Relaxed crystal structures

Cu5V2O10 (P21/c), relaxed in r2SCANh:
{"group": "P2_1/c", "cell": {"a": 8.364, "b": 6.147, "c": 16.2, "beta": 108.23}, "sites": [["Cu", "4e", 0.0288, 0.0666, 0.0883], ["Cu", "4e", 0.0611, 0.5723, 0.103], ["Cu", "4e", 0.1595, 0.1404, 0.7822], ["Cu", "4e", 0.2675, 0.2342, 0.9803], ["Cu", "4e", 0.3693, 0.2018, 0.6736], ["V", "4e", 0.2159, 0.6731, 0.8305], ["V", "4e", 0.4353, 0.6894, 0.6055], ["O", "4e", 0.037, 0.1959, 0.9743], ["O", "4e", 0.0746, 0.6605, 0.7278], ["O", "4e", 0.1334, 0.2008, 0.6617], ["O", "4e", 0.1723, 0.0448, 0.3903], ["O", "4e", 0.1874, 0.577, 0.3746], ["O", "4e", 0.2941, 0.6143, 0.1111], ["O", "4e", 0.3311, 0.061, 0.0853], ["O", "4e", 0.398, 0.1646, 0.7993], ["O", "4e", 0.4041, 0.6567, 0.8194], ["O", "4e", 0.4894, 0.2483, 0.4743]]}
